Relaxed structures: amorphous As43Si26Te31

A learned potential made each cell by melting and quenching, and DFT then relaxed it at 0 K.

A cell of the glass, with its volume free (As42Si25Te30), relaxed in r2SCAN+rVV10:
97
Lattice="14.1916 0 0 0 14.1916 0 0 0 14.1916" pbc="T T T"
Si 1.584 0.236 0.305
Si 1.495 12.14 0.431
Si 13.93 2.993 0.684
Si 7.851 6.372 1.441
Te 0.632 7.848 1.43
Si 12.589 13.968 1.448
Te 10.033 9.548 1.491
Te 13.438 11.537 1.464
As 9.254 2.925 1.9
Te 3.36 11.31 1.901
As 9.93 5.297 1.997
As 0.263 1.116 2.051
As 12.997 4.678 2.059
Te 5.842 5.037 2.159
As 1.19 5.415 2.282
Te 6.573 13.896 2.354
Si 8.173 8.323 2.697
Te 6.306 9.932 3.183
Te 10.791 13.839 3.209
Si 7.392 3.412 3.31
As 3.794 2.461 3.458
As 11.349 8.676 3.608
Si 1.54 8.545 3.675
Si 6.007 1.64 3.815
Si 10.57 2.126 3.753
As 3.462 7.118 3.893
Si 12.541 3.432 4.083
Si 2.188 10.73 4.118
As 2.984 0.31 4.401
Si 9.723 5.607 4.365
As 5.058 12.997 4.372
Te 0.228 12.225 4.745
As 9.266 7.892 4.779
Si 4.814 8.825 4.959
As 0.235 2.253 5.077
As 11.45 10.673 5.072
As 8.045 4.254 5.401
As 0.097 7.624 5.358
As 11.838 5.219 5.477
As 3.991 3.443 5.757
Si 2.149 6.498 5.795
As 6.16 0.495 5.908
As 9.334 2.187 5.856
As 3.544 10.5 6.008
Te 9.05 11.331 6.049
As 1.616 4.096 6.084
Te 6.235 7.236 6.361
As 3.824 1.114 6.627
As 11.719 8.974 6.867
Te 11.588 13.923 6.884
Si 13.784 1.017 7.16
Te 1.255 13.213 7.224
Te 10.941 3.663 7.35
Te 0.187 9.473 7.285
As 3.107 7.112 7.896
As 10.299 10.415 8.273
Si 1.025 4.179 8.436
As 6.928 8.728 8.455
As 13.526 5.866 8.826
Te 9.054 7.205 8.816
As 12.084 12.054 8.765
Te 6.32 2.421 8.865
Si 1 7.575 8.884
Te 3.326 4.823 9.215
As 0.222 2.087 9.269
Te 10.195 0.948 9.817
Te 4.385 10.924 9.755
As 3.395 0.254 10.055
As 5.8 7.308 10.178
As 5.777 0.421 10.431
As 7.812 3.856 10.497
As 12.427 3.124 10.568
Te 12.216 9.335 10.633
Si 10.649 12.768 10.551
Te 8.269 11.815 10.715
Si 10.032 8.218 10.976
Si 4.075 8.76 11.003
Te 13.926 5.188 11.337
Te 1.631 8.06 11.266
As 14.056 12.991 11.26
Si 3.403 12.513 11.463
As 2.591 1.874 11.799
Te 8.789 1.989 12.028
Si 6.875 8.189 12.149
As 8.693 9.71 12.263
As 1.435 11.404 12.325
Si 0.626 0.713 12.462
Te 10.283 6.194 12.502
As 11.96 12.421 12.515
Te 6.415 4.332 12.729
As 12.896 2.046 12.837
Si 7.858 6.362 13.265
Te 4.799 8.871 13.44
Te 4.979 13.024 13.365
As 11.327 0.351 13.674
As 3.758 1.119 13.941
Te 1.844 4.174 14.155

A cell of the glass, with its volume free (As42Si26Te31), relaxed in r2SCAN+rVV10:
99
Lattice="14.5092 0 0 0 14.5092 0 0 0 14.5092" pbc="T T T"
As 10.737 0.997 0.134
As 1.488 3.168 0.209
As 4.792 5.591 0.203
As 3.763 7.866 0.275
As 4.243 1.274 0.53
Si 10.571 13.209 0.714
As 1.016 13.652 1.027
Si 12.815 1.554 1.129
As 5.218 13.579 1.077
Te 0.063 6.747 1.329
Si 2.062 1.204 1.414
As 7.477 10.878 1.616
Si 0.451 4.329 2.012
Te 9.424 3.854 2.309
As 12.706 3.631 2.388
As 13.546 14.158 2.411
As 8.181 14.387 2.601
Te 10.986 9.262 2.88
Te 2.898 10.043 2.939
As 6.456 12.632 3.038
As 10.331 13.223 3.069
Si 9.283 11.116 3.183
Te 6.991 3.284 3.459
As 2.209 1.595 3.736
As 1.936 4.058 3.901
As 1.387 11.811 4.097
Si 14.469 0.938 4.194
Te 12.1 6.241 4.379
Te 6.058 7.91 4.4
Si 13.118 2.847 4.6
As 7.643 1.047 4.712
As 9.81 4.967 4.661
Si 4.167 9.443 5.034
As 3.253 13.165 4.967
Si 10.961 9.83 5.34
As 9.997 0.931 5.409
Si 10.955 3.095 5.644
Te 0.525 8.263 5.616
Te 8.676 10.887 5.652
As 0.242 4.169 5.76
Si 0.322 10.746 6.039
Te 12.474 11.698 6.088
Te 4.907 11.544 6.26
As 14.444 0.172 6.437
As 3.63 6.132 6.465
Te 11.531 7.72 6.621
As 6.023 6.736 6.765
As 2.858 8.455 6.803
Si 1.962 13.439 6.914
Si 0.946 2.252 7.111
Te 3.474 2.063 7.162
Te 6.801 3.756 7.513
Si 9.81 1.121 7.797
As 10.977 3.235 8.069
As 1.371 11.461 8.08
Te 7.331 1.077 8.306
As 3.308 14.404 8.577
Si 8.965 4.356 8.688
As 5.429 8.239 8.741
Te 8.949 6.892 8.898
Te 3.272 5.281 8.954
Te 10.54 13.651 9.023
As 14.127 12.997 9.111
Te 14.322 7.327 9.282
Te 7.056 10.135 9.31
Te 0.289 2.453 9.57
Si 1.288 0.156 9.89
As 6.609 6.463 10.07
Si 2.007 6.912 10.396
As 12.201 10.157 10.795
Te 4.797 2.218 10.994
As 2.797 9.066 11.111
Te 8.78 3.741 11.154
As 14.054 11.75 11.242
As 7.396 1.531 11.282
Si 13.612 8.363 11.459
Te 11.12 0.453 11.99
Te 6.875 8.325 12.037
As 1.964 13.959 12.051
Te 12.087 6.534 12.187
Te 8.885 11.401 12.206
As 5.46 13.255 12.208
As 1.869 5.385 12.26
As 4.35 5.429 12.26
Si 4.335 7.827 12.492
Si 3.976 0.556 12.693
Si 12.9 13.271 12.679
As 0.953 9.17 12.841
Si 11.098 10.387 12.895
Si 0.187 0.051 13.487
As 13.944 2.3 13.671
Si 1.645 7.141 13.904
Te 7.431 1.925 13.964
Te 10.719 8.11 14.015
Te 4.368 11.669 14.026
Si 6.927 13.992 13.997
Te 7.229 6.445 14.305
As 12.306 11.763 14.437
Si 8.517 12.358 14.481

A cell of the glass, with its volume free (As44Si26Te31), relaxed in r2SCAN+rVV10:
101
Lattice="14.6299 0 0 0 14.6299 0 0 0 14.6299" pbc="T T T"
Te 9.014 10.334 0.132
As 1.944 10.759 0.176
Te 0.375 2.235 0.572
As 11.15 2.518 0.579
Si 11.814 12.027 0.588
As 0.825 5.733 1.13
Te 3.952 7.715 1.217
Te 12.764 6.03 1.376
As 7.741 1.326 1.503
Te 13.977 13.108 1.51
As 3.685 1.808 1.628
As 8.438 3.701 1.733
Te 3.244 13.89 1.717
As 0.364 9.673 1.769
As 6.031 4.517 2.11
Si 1.624 7.719 2.191
As 12.958 2.092 2.253
Si 5.819 2.192 2.592
As 6.82 13.064 2.608
Te 10.925 11.385 2.875
As 6.829 10.578 2.964
As 10.954 13.982 2.985
Si 8.636 14.469 3.167
Si 12.713 4.241 3.303
As 1.27 10.277 4.009
Te 12.421 8.335 4.305
Te 10.409 4.249 4.35
As 4.773 11.038 4.373
As 1.89 7.915 4.513
Te 3.405 3.88 4.741
Si 5.831 13.168 4.754
Si 5.241 2.117 4.876
As 14.379 4.684 4.992
As 13.576 10.594 4.984
As 4.011 0.065 5.115
Si 14.419 7.064 5.145
Te 8.208 9.777 5.093
As 8.808 0.669 5.365
Si 10.969 14.236 5.41
As 12.618 1.363 5.692
As 4.826 7.63 6.055
Si 5.878 9.802 6.07
As 7.556 13.463 6.426
As 11.142 12.175 6.477
As 6.761 2.702 6.624
As 11.074 3.075 6.587
Si 12.957 4.449 6.948
As 3.007 4.101 7.296
As 6.526 6.396 7.442
Si 14.409 7.607 7.413
Te 14.419 10.103 7.467
As 4.21 14.243 7.542
Si 6.378 0.531 7.624
Si 5.352 4.279 7.789
Si 13.292 0.993 7.94
As 5.738 11.132 8.045
Te 12.206 6.551 8.081
Si 3.777 8.203 8.14
Te 0.177 13.66 8.056
Te 2.656 1.582 8.437
As 3.376 10.52 8.496
As 12.204 12.597 8.55
Te 14.181 3.228 8.804
Te 9.162 9.051 8.822
Te 1.739 6.815 8.866
Te 11.317 0.384 9.322
As 5.588 7.436 9.511
Si 6.768 9.552 9.46
Te 7.421 0.09 9.854
Te 5.531 4.055 10.309
Si 4.136 1.99 10.57
Te 9.927 4.028 10.891
As 3.324 10.584 11.02
As 5.105 14.493 11.043
Te 0.76 9.873 11.13
Si 9.381 8.551 11.311
As 6.633 10.727 11.569
Te 10.158 12.708 11.735
Te 11.606 7.431 11.755
As 3.97 8.344 11.938
As 7.578 7.062 11.99
Te 0.314 13.64 12.248
Si 8.9 10.603 12.337
Te 2.55 2.438 12.494
Te 8.519 2.317 12.558
Si 10.525 5.457 12.866
As 6.157 8.861 13.082
Si 0.237 11.287 13.195
As 5.984 0.323 13.344
Te 0.773 6.963 13.423
As 11.797 0.834 13.473
Te 12.601 10.222 13.685
As 12.341 4.307 13.948
Si 2.635 8.645 13.891
Te 4.366 12.956 13.996
Si 4.533 2.142 14.071
As 8.685 6.311 14.08
Si 7.742 4.131 14.151
As 10.274 13.603 14.218
Si 13.931 0.129 14.271
As 5.387 4.381 14.287

A cell of the glass, with its volume free (As42Si26Te31), relaxed in r2SCAN+rVV10:
99
Lattice="14.2535 0 0 0 14.2535 0 0 0 14.2535" pbc="T T T"
Te 11.508 11.369 0.309
As 8.999 4.616 0.393
Si 6.241 6.698 0.607
As 0.922 0.635 0.749
Te 4.108 12.826 0.785
As 0.911 10.8 0.941
Te 11.032 1.114 1.338
As 2.527 6.969 1.335
As 6.176 8.863 1.561
As 9.962 8.395 1.699
Si 1.742 12.85 1.716
Si 12.253 7.775 1.786
Te 3.175 9.536 1.772
Si 9.605 6.117 2.206
Si 13.196 11.123 2.227
Si 13.324 0.723 2.315
Te 2.617 1.947 2.332
As 6.322 5.023 2.282
Te 6.581 1.35 2.843
Te 11.963 5.51 2.932
As 4.395 -0.001 2.952
Te 3.861 5.482 3.087
As 6.433 11.688 3.464
Si 7.144 8.43 3.724
Te 13.102 9.114 3.749
As 13.166 13.02 3.705
As 9.524 13.374 3.722
As 7.875 6.139 3.906
As 1.328 12.865 4.114
Te 13.72 2.408 4.206
Si 7.268 13.7 4.365
Si 1.531 1.003 4.483
Te 9.319 3.132 4.656
As 4.931 8.413 4.714
Si 7.902 10.407 4.869
As 10.156 11.315 4.968
As 10.645 0.826 5.113
As 4.809 10.887 5.195
Te 1.448 5.937 5.944
Te 3.032 1.595 6.363
Te 5.265 4.65 6.44
As 1.311 9.63 6.732
Te 6.824 0.077 6.771
As 6.23 8.091 6.821
Te 13.353 10.922 6.789
Si 10.034 4.159 6.886
As 12.311 4.932 6.903
As 6.629 10.553 6.917
Si 9.35 0.16 6.951
As 12.1 7.455 7.194
Si 0.25 7.622 7.479
Te 10.27 12.156 7.531
As 8.62 5.921 7.644
Te 2.972 13.241 7.623
As 3.283 5.761 7.833
As 9.716 2.223 8.248
As 4.243 8.089 8.239
As 13.853 1.028 8.398
Si 6.824 4.554 8.44
As 7.436 2.299 9.089
Te 2.25 10.523 9.12
As 0.561 3.132 9.221
Si 12.747 4.271 9.152
Si 1.319 13.955 9.406
Si 11.55 7.458 9.569
As 0.095 11.914 9.699
Te 0.91 7.177 9.91
As 9.38 6.397 9.968
As 4.242 1.976 10.124
Te 7.829 8.576 10.074
Si 12.287 0.89 10.226
As 11.044 2.925 10.156
Si 5.484 7.489 10.212
As 3.68 4.336 10.586
As 6.012 5.215 10.596
Te 11.593 9.824 10.587
Te 10.38 13.523 10.606
As 12.993 5.993 10.761
As 2.425 0.72 11.323
Si 0.717 2.406 11.526
As 7.947 2.778 11.47
Si 5.88 1.627 11.865
Te 6.392 13.437 12.014
Te 4.004 8.385 12.096
Si 9.357 0.968 12.316
Te 0.698 11.521 12.3
As 13.27 0.953 12.376
Si 12.914 10.048 12.824
Si 3.615 4.402 12.972
Si 11.303 2.034 13.256
Te 1.116 4.131 13.347
Te 11.294 4.574 13.347
As 7.973 6.374 13.268
As 9.371 8.419 13.589
Si 4.142 6.543 13.845
Te 13.602 7.807 13.839
As 8.179 13.98 13.856
Te 7.498 10.184 14.04
Te 5.159 2.725 14.057

A cell of the glass, with its volume free (As44Si26Te31), relaxed in r2SCAN+rVV10:
101
Lattice="14.3074 0 0 0 14.3074 0 0 0 14.3074" pbc="T T T"
Te 5.578 9.696 0.362
Te 11.989 11.418 0.533
As 11.767 4.774 0.643
As 13.657 3.144 0.832
Si 3.171 3.769 0.838
As 2.878 7.134 0.828
As 2.618 1.484 0.965
Si 12.325 1.116 1.264
Si 5.001 1.285 1.327
As 1.49 9.111 1.254
Te 5.614 3.748 1.436
As 3.001 12.643 1.444
As 9.648 3.94 1.583
As 12.89 6.723 1.73
Si 3.483 10.346 1.721
Te 7.421 6.869 2.108
As 10.184 1.64 2.335
As 11.088 8.332 2.343
As 2.128 5.243 2.441
Si 6.316 9.045 2.671
Si 12.461 12.318 2.827
As 13.816 14.266 2.752
Si 0.129 3.942 3.083
Te 5.783 14.231 3.237
As 9.595 6.763 3.581
Te 8.084 10.53 3.693
As 12.78 5.474 3.845
As 13.823 10.75 3.924
Te 4.184 9.479 4.002
Te 10.49 13.057 4.211
As 3.85 5.664 4.254
Si 12.3 8.978 4.325
Te 3.556 1.598 4.424
Te 11.216 2.521 4.579
Si 12.453 0.345 4.701
Te 7.446 3.565 4.814
Te 14.216 7.414 4.848
As 0.87 2.539 4.888
Si 8.89 8.535 5.012
Si 4.916 3.657 5.067
As 10.749 9.539 6.096
Si 13.938 11.471 6.199
Si 2.795 5.485 6.417
Te 7.024 7.572 6.424
Te 7.068 12.808 6.631
As 2.761 13.352 6.612
Te 0.529 4.359 6.73
Te 10.666 5.407 6.695
Si 13.245 13.7 6.703
Si 8.068 5.197 6.804
As 1.887 11.067 6.765
Te 2.976 7.809 7.45
Te 4.568 4.09 7.565
Si 11.038 7.725 7.654
As 5.377 11.07 7.666
Te 0.879 0.496 7.877
Te 11.044 13.295 7.968
Te 9.123 2.327 8.195
As 13.006 10.479 8.245
Te 5.93 0.44 8.314
As 13.356 7.982 8.323
As 4.029 12.918 8.701
As 8.886 10.241 8.779
As 7.564 4.169 8.871
Te 12.043 2.606 9.046
As 0.948 11.316 9.033
As 9.26 7.818 9.265
Si 6.662 10.41 9.62
As 1.909 7.196 9.725
Si 11.449 0.398 10.052
Si 1.518 9.498 10.381
Te 6.161 8.121 10.494
Si 12.834 8.09 10.703
As 10.319 11.042 10.688
Si 10.624 8.706 10.989
Te 6.862 12.428 11.135
As 9.342 0.734 11.213
Te 12.93 5.638 11.222
As 3.658 7.421 11.522
Te 13.248 13.885 11.682
Te 5.039 1.757 11.846
Te 1.191 2.844 11.765
Te 4.879 4.868 11.813
As 13.95 9.906 11.782
As 9.22 4.421 11.936
As 3.349 9.882 11.896
As 2.666 13.289 12.195
As 10.63 2.465 12.416
As 8.795 11.425 12.621
Si 11.001 5.693 12.826
Si 2.735 1.222 12.904
Si 2.646 4.543 12.978
As 1.568 6.611 13.159
Te 10.098 7.975 13.348
As 9.486 13.743 13.328
Si 1.453 10.031 13.364
As 4.536 12.658 13.734
As 6.109 0.308 13.811
As 8.657 2.979 13.836
Si 11.825 13.76 13.791
As 1.191 12.372 13.997

A cell of the glass, with its volume free (As42Si26Te31), relaxed in r2SCAN+rVV10:
99
Lattice="14.2677 0 0 0 14.2677 0 0 0 14.2677" pbc="T T T"
As 11.15 0.727 0.334
Si 5.55 10.377 0.271
As 13.821 3.704 0.374
As 9.853 8.008 0.446
Te 12.176 9.199 0.694
As 0.675 14.209 0.775
Te 2.88 5.402 0.899
Si 11.518 11.656 0.971
Si 13.209 1.524 1.141
Te 3.753 8.816 1.053
Si 2.529 11.003 1.103
Te 6.856 2.197 1.889
Te 7.309 10.609 2.056
Si 10.494 3.697 2.156
Te 12.618 5.104 2.238
As 3.785 3.537 2.516
As 8.945 5.32 2.985
As 10.691 12.457 3.1
As 1.233 8.05 3.3
Te 6.306 14.139 3.319
As 12.985 1.436 3.527
As 13.96 11.216 3.542
As 10.51 1.81 3.63
Te 2.328 11.567 3.641
As 2.2 14.253 3.738
Si 7.322 3.766 3.814
Te 1.491 3.563 3.861
Te 10.532 9.931 3.933
Si 12.818 13.333 3.935
Te 5.223 5.196 3.981
As 2.933 7.624 4.828
Te 13.45 7.823 4.789
Si 4.329 0.15 4.887
As 10.381 5.612 5
Te 7.181 8.125 5.125
Si 10.241 3.266 5.538
As 7.995 12.352 5.55
Si 8.717 10.084 5.687
As 7.925 2.686 5.879
Si 1.854 2.237 6.022
As 13.408 10.883 5.977
As 1.302 14.186 6.063
As 4.245 2.13 6.239
As 13.182 13.452 6.267
Si 8.547 6.381 6.369
As 1.364 6.617 6.409
As 4.308 12.632 6.537
Te 10.143 13.238 6.766
As 6.935 4.692 6.915
As 1.357 10.601 7.062
As 13.397 4.692 7.24
Si 6.511 12.456 7.401
Te 11.689 2.589 7.468
As 2.951 5.015 7.651
Si 4.359 0.367 7.86
As 1.153 3.361 7.999
Si 1.106 8.407 7.954
Si 9.021 9.893 7.996
Te 9.453 7.424 8.567
As 6.641 0.262 8.655
Te 6.595 10.302 8.707
As 10.623 11.486 8.799
Te 13.066 8.152 8.912
Si 7.307 4.515 9.232
Te 0.343 11.521 9.328
As 13.043 5.619 9.484
Te 2.544 0.509 9.613
Te 3.015 8.418 9.651
Si 2.881 5.914 9.826
As 6.847 6.724 10.059
As 5.508 3.244 10.183
As 2.748 12.164 10.154
Te 9.544 4.014 10.3
As 8.938 12.249 10.365
As 9.747 0.289 10.654
Te 6 13.583 11.012
As 4.779 5.391 11.207
Te 12.791 2.473 11.356
Te 1.106 4.979 11.362
Si 8.431 5.855 11.664
As 13.171 13.012 11.974
Si 7.867 0.641 12.108
Te 10.209 7.608 12.146
Si 11.547 0.463 12.272
Si 6.543 2.702 12.289
Si 2.125 12.389 12.494
As 0.912 0.189 12.567
Te 6.849 9.535 12.575
Si 3.235 4.388 12.864
As 11.949 4.18 13.154
Te 4.26 2.092 13.317
As 9.943 11.857 13.408
Te 7.197 4.849 13.653
As 0.848 10.697 13.718
As 10.07 2.886 14.196
Te 4.192 12.65 14.201
Si 8.674 10.027 14.253
Si 13.542 12.44 14.262
Te 8.054 13.529 14.255
